Relaxed structures from a DFT study of interstitial Pt at the extrinsic stacking fault on (111) in Ge (Fd-3m)

They can include metastable forms, forms that only their symmetry keeps from distorting, and reference structures, such as a clean host or a free molecule. Many lattices were held, and may come from another functional. Learned potentials proposed many of the starting structures, and made any amorphous part.

A periodic cell with the fault and a point defect at one site (168 Ge and 1 Pt atoms), relaxed in r2SCAN:
169
Lattice="12.0491 -6.9566 0 0 13.9131 0 0 0 22.9983" pbc="T T T"
Ge 6.03 -3.482 2.431
Ge 10.049 -3.482 2.433
Ge 0.006 -0.004 2.432
Ge 4.024 -0.004 2.43
Ge 8.035 -0.005 2.431
Ge 2.022 3.476 2.424
Ge 6.033 3.475 2.43
Ge 10.049 3.466 2.424
Ge 0.006 6.95 2.43
Ge 4.021 6.956 2.431
Ge 8.039 6.951 2.433
Ge 2.015 10.429 2.43
Ge 8.039 -4.642 3.248
Ge 2.016 -1.164 3.243
Ge 10.044 -1.161 3.245
Ge 0.017 2.32 3.24
Ge 4.028 2.316 3.246
Ge 8.04 2.314 3.246
Ge 2.016 5.793 3.247
Ge 6.028 5.795 3.244
Ge 10.048 5.782 3.24
Ge 0.008 9.267 3.245
Ge 6.029 -1.165 3.252
Ge 4.024 9.274 3.252
Ge 8.04 -4.643 5.707
Ge 2.02 -1.167 5.697
Ge 6.028 -1.169 5.71
Ge 10.041 -1.159 5.7
Ge 0.034 2.324 5.694
Ge 4.034 2.314 5.701
Ge 8.04 2.313 5.703
Ge 2.015 5.793 5.703
Ge 6.023 5.795 5.7
Ge 10.052 5.765 5.695
Ge 0.012 9.261 5.7
Ge 4.026 9.276 5.71
Ge 10.076 -5.816 6.451
Ge 4.02 -2.321 6.542
Ge 8.04 -2.322 6.531
Ge 2.034 1.15 6.516
Ge 6.038 1.151 6.529
Ge 10.049 1.158 6.53
Ge 0 4.646 6.52
Ge 4.021 4.632 6.53
Ge 8.025 4.633 6.52
Ge 2.022 8.109 6.529
Ge 6.031 8.111 6.531
Ge 0.021 11.576 6.516
Ge 9.97 -5.757 8.893
Ge 3.979 -2.298 9.026
Ge 8.002 -2.307 9.01
Ge 12.014 -2.238 8.999
Ge 2.031 1.182 8.992
Ge 6.035 1.153 9.008
Ge 10.036 1.171 9.012
Ge 4.003 4.636 9.012
Ge 7.944 4.627 8.998
Ge 12.041 4.607 8.991
Ge 2.019 8.11 9.008
Ge 5.999 8.136 9.01
Ge 8.008 -4.624 9.814
Ge 6 -1.155 9.837
Ge 9.996 -1.138 9.849
Ge 4.04 2.317 9.825
Ge 8.026 2.317 9.838
Ge 0.069 2.423 9.771
Ge 9.983 5.684 9.765
Ge 2.004 5.801 9.838
Ge 5.982 5.824 9.85
Ge 0.012 9.255 9.824
Ge 4 9.292 9.838
Ge 1.96 -1.133 9.852
Pt 11.04 7.532 11.063
Ge 8.09 -4.671 12.278
Ge 2.043 -1.179 12.316
Ge 6.051 -1.183 12.292
Ge 10.038 -1.146 12.304
Ge 4.067 2.286 12.28
Ge 8.046 2.308 12.292
Ge 2.025 5.791 12.292
Ge 6.011 5.793 12.305
Ge 0.055 9.248 12.28
Ge 4.05 9.265 12.292
Ge 0.066 2.423 12.362
Ge 9.981 5.684 12.362
Ge 6.071 -3.506 13.104
Ge 10.058 -3.455 13.138
Ge 4.052 -0.027 13.119
Ge 8.032 -0.001 13.121
Ge 10.086 3.389 13.131
Ge 2.104 3.482 13.131
Ge 6.047 3.473 13.117
Ge 0.015 6.938 13.117
Ge 8.019 6.928 13.139
Ge 4.016 6.957 13.121
Ge 2.048 10.417 13.12
Ge 0.079 -0.045 13.233
Ge 6.031 -3.483 15.587
Ge 10.03 -3.467 15.614
Ge 4.02 -0.002 15.598
Ge 8.029 0 15.601
Ge 2.026 3.476 15.61
Ge 6.03 3.477 15.599
Ge 10.051 3.463 15.61
Ge 0.003 6.951 15.599
Ge 4.013 6.958 15.601
Ge 8.016 6.959 15.614
Ge 2.011 10.431 15.599
Ge 12.025 6.969 15.676
Ge 8.03 -4.636 16.433
Ge 12.048 -4.613 16.434
Ge 2.011 -1.161 16.422
Ge 6.025 -1.166 16.42
Ge 10.039 -1.152 16.429
Ge 4.028 2.314 16.43
Ge 8.036 2.316 16.426
Ge 2.012 5.796 16.426
Ge 6.016 5.795 16.429
Ge 10.018 5.786 16.434
Ge 0.01 9.268 16.43
Ge 4.023 9.278 16.42
Ge 8.035 -4.64 18.887
Ge 2.012 -1.163 18.88
Ge 6.028 -1.165 18.878
Ge 10.043 -1.158 18.884
Ge 0.003 2.326 18.889
Ge 4.024 2.314 18.885
Ge 8.035 2.316 18.883
Ge 2.011 5.795 18.883
Ge 6.023 5.793 18.884
Ge 10.035 5.789 18.889
Ge 0.008 9.27 18.885
Ge 4.022 9.274 18.878
Ge 10.046 -5.8 19.697
Ge 4.021 -2.322 19.698
Ge 8.037 -2.321 19.699
Ge 2.012 1.158 19.696
Ge 6.031 1.153 19.699
Ge 10.045 1.159 19.699
Ge 0.002 4.642 19.705
Ge 4.018 4.634 19.699
Ge 8.03 4.632 19.705
Ge 2.017 8.113 19.699
Ge 6.028 8.113 19.699
Ge 0.003 11.591 19.696
Ge 10.046 -5.801 22.155
Ge 4.021 -2.323 22.155
Ge 8.038 -2.322 22.156
Ge 2.014 1.155 22.154
Ge 6.03 1.154 22.155
Ge 10.045 1.154 22.155
Ge 0.005 4.636 22.16
Ge 4.022 4.635 22.155
Ge 8.035 4.633 22.159
Ge 2.015 8.112 22.155
Ge 6.029 8.112 22.156
Ge 0.006 11.59 22.154
Ge 6.03 -3.482 22.973
Ge 10.046 -3.482 22.974
Ge 0.006 -0.003 22.973
Ge 4.023 -0.004 22.972
Ge 8.037 -0.004 22.973
Ge 2.016 3.476 22.968
Ge 6.029 3.473 22.973
Ge 10.047 3.472 22.968
Ge 0.006 6.954 22.973
Ge 4.022 6.954 22.973
Ge 8.038 6.953 22.974
Ge 2.014 10.431 22.972

A periodic cell with the fault and a point defect at one site (168 Ge and 1 Pt atoms), relaxed in r2SCAN:
169
Lattice="12.0491 -6.9566 0 0 13.9131 0 0 0 22.9983" pbc="T T T"
Ge 6.014 -3.473 2.425
Ge 10.04 -3.48 2.435
Ge -0.001 0 2.434
Ge 4.014 0 2.435
Ge 8.032 0 2.429
Ge 2.006 3.478 2.435
Ge 6.032 3.484 2.425
Ge 10.04 3.479 2.435
Ge -0.001 6.946 2.426
Ge 4.016 6.957 2.429
Ge 8.033 6.956 2.435
Ge 2.006 10.435 2.435
Ge 8.021 -4.631 3.233
Ge 6.026 -1.156 3.249
Ge 10.037 -1.16 3.25
Ge 4.027 2.326 3.233
Ge 8.034 2.316 3.249
Ge 2.012 5.798 3.249
Ge 6.022 5.801 3.249
Ge -0.001 9.263 3.234
Ge 4.014 9.273 3.249
Ge 2.006 -1.158 3.257
Ge -0.001 2.317 3.258
Ge 10.043 5.799 3.258
Ge 8.013 -4.627 5.683
Ge 1.997 -1.154 5.716
Ge 6.03 -1.154 5.707
Ge 10.032 -1.157 5.707
Ge -0.001 2.307 5.717
Ge 4.034 2.33 5.683
Ge 8.034 2.311 5.707
Ge 12.047 2.298 5.684
Ge 2.015 5.8 5.707
Ge 6.017 5.803 5.707
Ge 10.05 5.803 5.717
Ge 4.013 9.267 5.707
Ge 10.01 -5.779 6.515
Ge 4.017 -2.319 6.498
Ge 8.03 -2.322 6.537
Ge 2.038 1.177 6.513
Ge 6.023 1.164 6.536
Ge 10.043 1.159 6.537
Ge 0 4.639 6.498
Ge 4.018 4.636 6.536
Ge 8.031 4.638 6.498
Ge 2.004 8.116 6.537
Ge 6.025 8.12 6.537
Ge 0 11.56 6.515
Ge 9.916 -5.72 8.97
Ge 4.072 -2.346 8.965
Ge 8.032 -2.316 9.021
Ge 2.128 1.227 8.968
Ge 6.03 1.159 9.02
Ge 10.03 1.151 9.021
Ge 4.018 4.644 9.02
Ge 7.984 4.61 8.966
Ge 0.004 4.7 8.965
Ge 2.01 8.116 9.021
Ge 6.011 8.112 9.021
Ge 0.005 11.452 8.972
Pt 12.047 -6.951 9.383
Ge 6.032 -1.154 9.838
Ge 10.036 -1.163 9.838
Ge 8.031 2.314 9.839
Ge 2.016 5.802 9.838
Ge 6.02 5.799 9.838
Ge 4.01 9.273 9.838
Ge 12.042 -4.502 9.867
Ge 4.066 2.349 9.893
Ge 12.041 2.253 9.893
Ge 9.929 5.733 9.868
Ge 7.971 9.303 9.893
Ge 2.119 12.681 9.865
Ge 8.033 -4.639 12.337
Ge 2.034 -1.175 12.309
Ge 6.027 -1.16 12.296
Ge 10.042 -1.158 12.296
Ge 0 2.35 12.31
Ge 4.014 2.318 12.337
Ge 8.031 2.319 12.296
Ge 2.008 5.8 12.296
Ge 6.023 5.796 12.296
Ge 10.016 5.783 12.311
Ge -0.001 9.277 12.337
Ge 4.018 9.276 12.296
Ge 6.019 -3.475 13.13
Ge 10.04 -3.467 13.142
Ge 0 0 13.071
Ge 4.026 -0.006 13.141
Ge 8.033 0 13.117
Ge 2.008 3.49 13.142
Ge 6.028 3.481 13.13
Ge 10.03 3.472 13.142
Ge -0.001 6.951 13.13
Ge 4.016 6.957 13.117
Ge 8.022 6.95 13.142
Ge 2.017 10.429 13.142
Ge 6.02 -3.477 15.609
Ge 10.036 -3.475 15.616
Ge -0.001 0 15.565
Ge 4.021 0 15.616
Ge 8.032 -0.001 15.599
Ge 2.011 3.482 15.616
Ge 6.027 3.48 15.609
Ge 10.038 3.472 15.617
Ge -0.001 6.951 15.609
Ge 4.016 6.956 15.599
Ge 8.026 6.957 15.617
Ge 2.009 10.429 15.616
Ge 8.029 -4.636 16.431
Ge 2.003 -1.157 16.417
Ge 6.028 -1.159 16.431
Ge 10.039 -1.157 16.431
Ge 0 2.313 16.417
Ge 4.02 2.32 16.431
Ge 8.031 2.315 16.431
Ge 2.011 5.8 16.431
Ge 6.021 5.797 16.431
Ge 10.046 5.8 16.417
Ge 0 9.271 16.431
Ge 4.018 9.272 16.431
Ge 8.031 -4.638 18.887
Ge 2.004 -1.158 18.875
Ge 6.026 -1.161 18.886
Ge 10.039 -1.158 18.886
Ge -0.001 2.314 18.875
Ge 4.017 2.318 18.886
Ge 8.03 2.316 18.887
Ge 2.008 5.798 18.886
Ge 6.021 5.796 18.886
Ge 10.044 5.798 18.875
Ge -0.001 9.273 18.887
Ge 4.017 9.273 18.886
Ge 10.041 -5.798 19.699
Ge 4.013 -2.318 19.693
Ge 8.033 -2.32 19.703
Ge 2.007 1.158 19.698
Ge 6.024 1.158 19.704
Ge 10.04 1.16 19.704
Ge 0 4.634 19.693
Ge 4.015 4.637 19.703
Ge 8.035 4.639 19.693
Ge 2.008 8.116 19.704
Ge 6.025 8.115 19.703
Ge 0 11.595 19.699
Ge 4.011 -2.317 22.15
Ge -0.001 4.633 22.15
Ge 8.036 4.639 22.15
Ge 10.04 -5.798 22.157
Ge 8.032 -2.32 22.159
Ge 2.007 1.159 22.156
Ge 6.023 1.159 22.159
Ge 10.04 1.159 22.159
Ge 4.015 4.637 22.159
Ge 2.007 8.116 22.159
Ge 6.024 8.116 22.159
Ge -0.001 11.594 22.156
Ge 6.019 -3.475 22.968
Ge 10.041 -3.479 22.975
Ge 0 0 22.975
Ge 4.015 -0.001 22.975
Ge 8.032 0 22.972
Ge 2.007 3.477 22.975
Ge 6.029 3.481 22.968
Ge 10.04 3.479 22.975
Ge -0.001 6.95 22.969
Ge 4.016 6.956 22.972
Ge 8.033 6.956 22.975
Ge 2.008 10.436 22.975

A periodic cell with the fault and a point defect at one site (168 Ge and 1 Pt atoms), relaxed in r2SCAN:
169
Lattice="12.0491 -6.9566 0 0 13.9131 0 0 0 22.9983" pbc="T T T"
Pt 4.021 3.465 1.199
Ge 10.037 -3.496 2.434
Ge 8.03 -0.062 2.421
Ge 12.038 0.01 2.449
Ge 10.045 3.461 2.436
Ge 4.017 6.893 2.419
Ge 8.043 6.967 2.449
Ge 2.017 10.403 2.435
Ge 6.016 10.402 2.435
Ge 0.002 13.851 2.421
Ge 4.016 -0.035 2.459
Ge 1.889 3.472 2.51
Ge 6.146 3.473 2.511
Ge 4.017 9.223 3.244
Ge 11.997 -4.721 3.268
Ge 8.032 -4.636 3.262
Ge 6.019 -1.201 3.259
Ge 10.049 -1.182 3.257
Ge 8.087 2.234 3.268
Ge 1.98 5.795 3.276
Ge 6.055 5.796 3.277
Ge 10.033 5.775 3.257
Ge 0.003 9.276 3.262
Ge 2.014 12.712 3.26
Ge 4.019 2.234 3.375
Ge 12.04 -4.654 5.725
Ge 8.031 -4.636 5.72
Ge 6.022 -1.165 5.717
Ge 10.041 -1.164 5.717
Ge 8.04 2.302 5.725
Ge 1.996 5.811 5.728
Ge 6.035 5.812 5.729
Ge 10.038 5.793 5.717
Ge 0.001 9.278 5.72
Ge 4.016 9.265 5.707
Ge 2.008 12.748 5.717
Ge 4.015 2.345 5.795
Ge 8.033 -2.319 6.541
Ge 12.046 -2.328 6.538
Ge 10.051 1.153 6.548
Ge 8.034 4.628 6.538
Ge 12.048 4.638 6.541
Ge 10.031 8.11 6.549
Ge 4.016 11.584 6.534
Ge 2.001 1.153 6.551
Ge 6.03 1.152 6.552
Ge 4.016 4.675 6.553
Ge 2.007 8.124 6.55
Ge 6.026 8.125 6.55
Ge 8.033 -2.324 9.019
Ge 12.048 -2.328 9.018
Ge 2.003 1.148 9.028
Ge 6.029 1.148 9.029
Ge 10.045 1.15 9.025
Ge 4.016 4.64 9.029
Ge 8.033 4.628 9.019
Ge 12.047 4.633 9.019
Ge 2.007 8.115 9.026
Ge 6.024 8.115 9.026
Ge 10.036 8.107 9.026
Ge 4.015 11.586 9.015
Ge 12.044 -4.646 9.843
Ge 6.023 -1.172 9.842
Ge 10.04 -1.169 9.842
Ge 4.015 2.312 9.837
Ge 8.035 2.31 9.843
Ge 12.047 2.315 9.843
Ge 2.003 5.793 9.843
Ge 6.027 5.793 9.843
Ge 10.038 5.788 9.842
Ge 4.015 9.271 9.844
Ge 8.031 9.272 9.843
Ge 2.006 12.742 9.842
Ge 12.048 -4.643 12.294
Ge 6.025 -1.17 12.293
Ge 10.039 -1.166 12.293
Ge 4.016 2.313 12.29
Ge 8.034 2.314 12.294
Ge 12.048 2.315 12.293
Ge 2.006 5.792 12.295
Ge 6.027 5.792 12.295
Ge 10.042 5.79 12.294
Ge 4.016 9.27 12.294
Ge 8.034 9.271 12.294
Ge 2.007 12.744 12.292
Ge 10.039 -3.484 13.116
Ge 4.015 -0.009 13.106
Ge 8.03 -0.006 13.111
Ge 12.045 -0.005 13.11
Ge 2.007 3.472 13.113
Ge 6.024 3.472 13.112
Ge 10.041 3.473 13.116
Ge 4.015 6.951 13.112
Ge 8.035 6.952 13.11
Ge 2.007 10.426 13.114
Ge 6.024 10.426 13.114
Ge 0.001 13.907 13.111
Ge 10.039 -3.483 15.593
Ge 4.015 -0.014 15.582
Ge 8.028 -0.004 15.589
Ge 12.042 -0.005 15.586
Ge 2.007 3.473 15.592
Ge 6.024 3.473 15.592
Ge 10.042 3.474 15.593
Ge 4.016 6.953 15.591
Ge 8.037 6.952 15.586
Ge 2.007 10.424 15.591
Ge 6.024 10.424 15.591
Ge 0.003 13.91 15.589
Ge 6.024 -1.171 16.406
Ge 10.035 -1.162 16.408
Ge -0.001 2.316 16.414
Ge 4.016 2.304 16.402
Ge 8.034 2.316 16.414
Ge 2.003 5.797 16.403
Ge 6.029 5.797 16.404
Ge 10.046 5.795 16.408
Ge -0.001 9.267 16.413
Ge 4.016 9.271 16.417
Ge 8.034 9.268 16.413
Ge 2.009 12.742 16.406
Ge 12.047 -4.641 18.873
Ge 6.024 -1.179 18.86
Ge 10.031 -1.165 18.864
Ge 4.016 2.27 18.856
Ge 8.035 2.316 18.873
Ge 2.001 5.793 18.858
Ge 6.03 5.792 18.859
Ge 10.05 5.792 18.863
Ge -0.001 9.263 18.869
Ge 4.016 9.273 18.877
Ge 8.033 9.263 18.869
Ge 2.007 12.733 18.86
Ge 4.015 4.599 19.61
Ge 8.03 -2.333 19.686
Ge 12.042 -2.315 19.681
Ge 1.997 1.133 19.677
Ge 6.036 1.133 19.677
Ge 10.04 1.152 19.69
Ge 8.041 4.642 19.681
Ge 2.01 8.11 19.69
Ge 6.023 8.109 19.69
Ge 10.042 8.109 19.69
Ge 0.002 11.58 19.686
Ge 4.016 11.592 19.7
Ge 4.018 4.709 22.032
Ge 8.03 -2.333 22.145
Ge 11.996 -2.247 22.139
Ge 1.978 1.147 22.131
Ge 6.055 1.147 22.13
Ge 8.088 4.71 22.139
Ge 2.013 8.144 22.149
Ge 6.019 8.145 22.149
Ge 0.002 11.58 22.145
Ge 10.049 -5.788 22.151
Ge 4.016 -2.278 22.163
Ge 10.032 1.169 22.151
Ge 1.886 3.469 22.9
Ge 6.149 3.471 22.894
Ge 4.017 6.978 22.949
Ge 6.016 -3.459 22.974
Ge 10.038 -3.473 22.973
Ge 8.043 -0.024 22.96
Ge 4.017 0.053 22.989
Ge 10.046 3.482 22.974
Ge 12.039 6.933 22.96
Ge 0.002 7.006 22.988
Ge 8.03 7.006 22.988
Ge 2.018 10.454 22.973

A periodic cell with the fault and a point defect at one site (168 Ge and 1 Pt atoms), relaxed in r2SCAN:
169
Lattice="12.0491 -6.9566 0 0 13.9131 0 0 0 22.9983" pbc="T T T"
Ge 4.021 -0.139 0.007
Ge 8.089 -0.027 0.036
Ge 6.141 3.545 0.009
Ge 1.887 3.553 0.008
Ge 11.999 6.927 0.035
Ge 4.022 7.02 0.036
Ge 6.024 -3.479 2.438
Ge 10.04 -3.476 2.438
Ge 12.048 0 2.438
Ge 10.043 3.481 2.438
Ge 8.036 6.956 2.438
Ge 2.01 10.433 2.438
Ge 0.001 0.001 2.484
Ge 4.017 -0.033 2.454
Ge 8.034 0.001 2.484
Ge 1.979 3.496 2.455
Ge 6.053 3.494 2.456
Ge 4.018 6.957 2.485
Ge 4.016 2.319 3.206
Ge 8.034 -4.637 3.255
Ge 12.039 -4.631 3.283
Ge 6.026 -1.171 3.283
Ge 10.048 -1.162 3.272
Ge 8.045 2.326 3.283
Ge 1.999 5.804 3.283
Ge 6.037 5.803 3.283
Ge 10.037 5.794 3.272
Ge 0.001 9.276 3.255
Ge 4.018 9.283 3.272
Ge 2.009 12.742 3.283
Ge 8.033 -4.638 5.717
Ge 12.043 -4.639 5.734
Ge 6.03 -1.163 5.735
Ge 10.046 -1.163 5.728
Ge 4.016 2.319 5.682
Ge 8.039 2.317 5.735
Ge 2.007 5.804 5.735
Ge 6.026 5.803 5.735
Ge 10.037 5.794 5.728
Ge 0 9.275 5.717
Ge 4.017 9.282 5.728
Ge 2.005 12.749 5.734
Ge 8.038 -2.322 6.548
Ge 2.014 1.163 6.535
Ge 6.02 1.164 6.535
Ge 10.047 1.157 6.548
Ge 4.017 4.632 6.535
Ge 12.046 4.635 6.548
Ge 2.009 8.122 6.548
Ge 6.026 8.122 6.548
Ge 10.037 8.114 6.548
Ge 4.018 -2.316 6.552
Ge 0.003 4.638 6.552
Ge 8.032 4.637 6.551
Ge 4.017 -2.318 9.027
Ge 8.034 -2.32 9.025
Ge 2.01 1.161 9.016
Ge 6.022 1.161 9.016
Ge 10.043 1.159 9.024
Ge 0 4.638 9.026
Ge 4.016 4.635 9.015
Ge 8.033 4.638 9.026
Ge 12.048 4.637 9.025
Ge 2.008 8.119 9.025
Ge 6.025 8.118 9.025
Ge 10.039 8.115 9.025
Ge 8.032 -4.638 9.843
Ge 2.008 -1.158 9.841
Ge 6.024 -1.157 9.841
Ge 10.041 -1.16 9.843
Ge 0 2.318 9.841
Ge 4.015 2.319 9.84
Ge 8.031 2.318 9.84
Ge 2.009 5.796 9.84
Ge 6.022 5.796 9.84
Ge 10.04 5.796 9.843
Ge -0.001 9.275 9.843
Ge 4.016 9.276 9.843
Ge 8.033 -4.637 12.292
Ge 2.01 -1.158 12.293
Ge 6.023 -1.158 12.293
Ge 10.04 -1.158 12.292
Ge 0.001 2.32 12.293
Ge 4.017 2.32 12.292
Ge 8.032 2.321 12.293
Ge 2.008 5.797 12.293
Ge 6.025 5.797 12.293
Ge 10.042 5.798 12.292
Ge 0 9.276 12.292
Ge 4.017 9.276 12.292
Ge 10.038 -3.477 13.11
Ge -0.001 0 13.107
Ge 4.016 0.003 13.117
Ge 8.032 0.001 13.108
Ge 12.047 0.001 13.11
Ge 2.01 3.477 13.117
Ge 6.022 3.477 13.117
Ge 10.042 3.479 13.11
Ge 4.016 6.957 13.107
Ge 8.034 6.958 13.11
Ge 2.007 10.433 13.11
Ge 6.024 10.433 13.11
Ge 10.034 -3.475 15.587
Ge 0.001 0.001 15.582
Ge 4.015 0.006 15.597
Ge 8.029 0.001 15.582
Ge 12.042 0.003 15.586
Ge 2.011 3.476 15.597
Ge 6.019 3.476 15.597
Ge 10.045 3.481 15.586
Ge 4.015 6.955 15.582
Ge 8.037 6.96 15.587
Ge 2.007 10.429 15.586
Ge 6.024 10.429 15.587
Ge 8.033 -4.637 16.418
Ge 12.043 -4.635 16.398
Ge 6.025 -1.165 16.399
Ge 10.035 -1.156 16.406
Ge 4.016 2.32 16.448
Ge 8.038 2.321 16.399
Ge 2.003 5.802 16.398
Ge 6.029 5.802 16.399
Ge 10.046 5.8 16.406
Ge 0 9.276 16.418
Ge 4.016 9.269 16.406
Ge 2.007 12.748 16.398
Ge 12.037 -4.644 18.85
Ge 2.006 5.81 18.85
Ge 1.997 12.746 18.849
Ge 8.032 -4.637 18.88
Ge 6.034 -1.166 18.85
Ge 10.033 -1.155 18.862
Ge 4.015 2.319 18.923
Ge 8.043 2.312 18.851
Ge 6.024 5.81 18.85
Ge 10.046 5.8 18.863
Ge -0.001 9.275 18.879
Ge 4.016 9.268 18.862
Ge 4.016 -2.32 19.649
Ge 12.048 -2.319 19.648
Ge 8.032 4.637 19.649
Ge 8.034 -2.318 19.696
Ge 1.98 1.143 19.674
Ge 6.052 1.143 19.676
Ge 10.042 1.158 19.697
Ge 12.047 4.638 19.696
Ge 4.015 4.671 19.675
Ge 2.01 8.117 19.696
Ge 6.024 8.118 19.697
Ge 10.04 8.114 19.696
Ge 11.99 -2.29 22.096
Ge 1.891 1.091 22.12
Ge 6.141 1.087 22.123
Ge 8.084 4.667 22.098
Ge 4.012 4.778 22.122
Ge 4.013 11.53 22.097
Ge 10.036 -5.795 22.16
Ge 8.03 -2.32 22.16
Ge 10.049 1.164 22.16
Ge 2.006 8.115 22.16
Ge 6.033 8.121 22.161
Ge 0 11.589 22.16
Pt 4.011 2.322 22.568
Ge 6.029 -3.477 22.973
Ge 10.032 -3.482 22.972
Ge 10.046 3.477 22.973
Ge 0.003 6.96 22.973
Ge 8.034 6.961 22.973
Ge 2.001 10.429 22.972
